Relaxed point defects in VMg2O3 (Immm)

Each is one defect in a periodic cell, named by the atoms that it adds and removes. Nearby atoms may have rearranged, and its site needn't be the most stable one. Unless it was free, the lattice is the bulk crystal's, which may come from another functional.

One V vacancy (Mg32O48V15, net moment 1 μB), relaxed in r2SCAN+U:
95
Lattice="5.946 0 8.5249 5.946 0 -8.525 -8.9189 9.0611 -12.7874" pbc="T T T"
O -1.491 7.545 -17.037
O 0.017 6.119 -14.95
Mg -4.46 7.554 -14.887
Mg -1.453 7.553 -14.905
Mg 1.527 7.599 -14.818
O 1.495 4.513 -12.789
Mg -2.955 6.037 -12.787
Mg 0.013 6.033 -12.791
O 1.422 7.446 -12.788
O -4.426 7.498 -12.787
O -1.488 7.5 -12.788
Mg 1.528 7.601 -10.759
O 2.979 2.974 -10.685
V -1.472 4.545 -10.656
V 1.501 4.554 -10.664
O -2.958 6.117 -10.656
O 2.986 6.128 -10.656
Mg -7.44 7.597 -10.74
Mg -4.462 7.552 -10.685
Mg -1.454 7.555 -10.671
Mg 4.496 1.494 -10.571
O 0.017 6.122 -10.624
O -4.379 7.586 -8.551
O 4.391 1.643 -8.526
Mg 0.011 3.053 -8.524
Mg 2.986 3.059 -8.529
O -1.471 4.558 -8.522
O 1.502 4.568 -8.527
O 4.472 4.567 -8.527
Mg -5.931 6.051 -8.526
Mg -2.952 6.057 -8.513
Mg 0.015 6.07 -8.523
Mg 3.001 6.057 -8.537
O -1.491 7.544 -8.537
O 1.566 7.583 -8.499
Mg 4.498 1.492 -6.481
Mg 1.516 1.537 -6.425
O 0.013 2.973 -6.393
O 2.981 2.971 -6.364
O 5.961 2.962 -6.394
V -4.445 4.545 -6.393
V 1.501 4.545 -6.393
V 4.476 4.537 -6.402
V -1.474 4.553 -6.385
O -2.959 6.129 -6.393
O 0.021 6.12 -6.423
O 2.988 6.117 -6.394
Mg -1.496 7.599 -6.305
O 5.96 0.014 -6.182
V 2.987 0.015 -4.262
O 1.436 1.508 -4.288
Mg -2.959 3.04 -4.261
Mg 0.001 3.034 -4.25
Mg 2.986 3.02 -4.264
Mg 5.953 3.034 -4.274
O -1.47 4.523 -4.26
O 1.5 4.523 -4.26
O 4.473 4.532 -4.264
Mg 0.016 6.031 -4.258
Mg -2.955 6.134 -4.262
O -1.389 7.447 -4.261
V 5.962 0.015 -4.249
O 4.493 1.547 -4.249
O 7.381 1.505 -4.236
O 5.96 0.014 -2.181
O 2.985 2.969 -2.163
O 2.989 0.015 -2.132
O 8.932 0.014 -2.132
Mg 4.456 1.536 -2.115
Mg 7.463 1.538 -2.102
O 0.016 2.963 -2.131
O 5.959 2.973 -2.131
V -1.472 4.545 -2.131
V 1.501 4.536 -2.123
O 0.022 6.116 -2.101
Mg 1.473 1.49 -2.028
V 2.972 0.014 0.001
V 5.96 0.015 0
V 8.949 0.015 -0.001
O 1.58 1.645 0.001
O 4.49 1.591 0.001
O 7.427 1.592 0
Mg 0.011 2.957 0
Mg 2.989 3.058 0.005
O 1.507 4.578 0.002
Mg 1.475 1.492 2.031
O 2.989 0.015 2.133
O 8.932 0.014 2.133
Mg 4.455 1.538 2.119
O 5.961 0.015 2.182
O 2.985 2.972 2.163
V 2.987 0.015 4.263
V 5.959 0.015 4.25
O 4.493 1.545 4.25
O 5.961 0.015 6.182
